Relaxed surfaces of SiAs3Cs5 (P-62m)

Miller indices refer to the conventional cell with roughly a = 9.3 Å, c = 5.7 Å. A slab's termination, or an adsorbate's site, needn't be the most stable one. Unless it was free, the lattice is the bulk crystal's, which may come from another functional.

A (21-30) slab (12 As, 20 Cs and 4 Si atoms), relaxed in r2SCAN with the first 16 atoms held:
36
Lattice="5.6305 0 0 0 24.7473 0 0 0 30.3887" pbc="T T F"
Cs 0 15.909 12.8
As 0 2.202 13.014
As 0 8.436 13.068
Si 0 10.606 13.82
Cs 2.815 18.95 14.313
Cs 2.815 13.077 14.676
Cs 0 5.303 14.841
As 0 21.18 15.378
Cs 2.815 8.629 15.532
Cs 0 0 15.861
As 0 11.04 16.075
As 0 17.274 16.13
Si 0 19.444 16.882
Cs 2.815 3.041 17.375
Cs 2.815 21.916 17.738
Cs 0 14.141 17.902
Cs 2.815 1.401 8.068
As 0 3.622 9.34
Cs 0 7.036 9.73
As 0 24.477 9.964
Si 0 1.849 10.752
Cs 2.815 10.448 11.205
Cs 0 21.372 11.55
Cs 2.815 4.251 11.685
As 0 12.38 12.389
Cs 2.815 24.613 12.407
As 0 5.273 18.423
Cs 2.815 17.665 18.827
Cs 0 8.858 18.884
As 0 19.936 19.108
As 0 1.317 19.2
Si 0 3.516 19.922
Cs 0 22.916 20.892
Cs 2.815 5.947 21.043
Cs 2.815 1.714 21.863
As 0 3.95 22.126

A (11-20) slab (9 As, 15 Cs and 3 Si atoms), relaxed in r2SCAN with the first 11 atoms held:
27
Lattice="5.6305 0 0 0 16.2009 0 0 0 30.6458" pbc="T T F"
Cs 2.815 8.1 12.867
As 0 0 13.102
As 0 6.112 14.334
As 0 10.089 14.334
Cs 0 2.7 15.482
Si 0 8.1 15.482
Cs 0 13.501 15.482
Cs 2.815 5.835 16.79
Cs 2.815 10.366 16.79
Cs 2.815 0 17.544
As 0 8.1 17.779
Cs 2.815 0 8.076
As 0 1.962 9.69
As 0 14.239 9.69
Cs 0 5.297 10.612
Cs 0 10.904 10.612
Si 0 0 10.816
Cs 2.815 2.228 12.113
Cs 2.815 13.973 12.113
As 0 2.014 18.994
As 0 14.187 18.994
Si 0 0 20.125
Cs 0 5.422 20.123
Cs 0 10.779 20.123
Cs 2.815 2.162 21.701
Cs 2.815 14.039 21.701
As 0 0 22.369

A (0001) slab (18 As, 30 Cs and 6 Si atoms), relaxed in r2SCAN with the first 24 atoms held:
54
Lattice="9.3536 0 0 0 16.2009 0 0 0 33.2715" pbc="T T F"
Cs 6.738 0 13.821
Cs 1.308 2.265 13.821
Cs 5.985 5.835 13.821
Cs 2.061 8.1 13.821
Cs 5.985 10.366 13.821
Cs 1.308 13.936 13.821
Si 0 0 16.636
As 2.297 0 16.636
As 8.205 1.989 16.636
Cs 4.677 2.7 16.636
Cs 0 5.4 16.636
As 3.529 6.112 16.636
Si 4.677 8.1 16.636
As 6.973 8.1 16.636
As 3.529 10.089 16.636
Cs 0 10.801 16.636
Cs 4.677 13.501 16.636
As 8.205 14.212 16.636
Cs 6.738 0 19.451
Cs 1.308 2.265 19.451
Cs 5.985 5.835 19.451
Cs 2.061 8.1 19.451
Cs 5.985 10.366 19.451
Cs 1.308 13.936 19.451
Cs 6.663 11.036 9.233
Cs 5.74 0.322 9.328
Cs 1.445 12.846 9.334
Cs 6.645 4.948 9.729
Cs 1.035 8.157 9.681
Cs 2.004 3.164 9.771
As 2.269 15.945 10.849
Si 9.31 16.13 10.849
Si 4.755 8.162 10.913
As 3.65 10.216 10.879
As 7.985 14.224 10.879
As 8.296 1.975 11.019
As 3.581 6.189 10.988
As 7.05 8.144 11.071
Cs 4.657 13.482 11.872
Cs 9.333 5.381 21.399
As 2.373 0.044 22.201
As 3.619 10.076 22.253
As 8.258 14.289 22.284
Si 0.078 0.062 22.358
As 8.326 2.116 22.393
As 3.308 6.123 22.393
As 6.946 7.844 22.423
Si 4.633 8.029 22.422
Cs 6.681 11.265 23.5
Cs 1.968 13.048 23.542
Cs 5.712 0.057 23.591
Cs 6.122 4.746 23.937
Cs 1.063 8.422 23.944
Cs 1.986 2.936 24.038
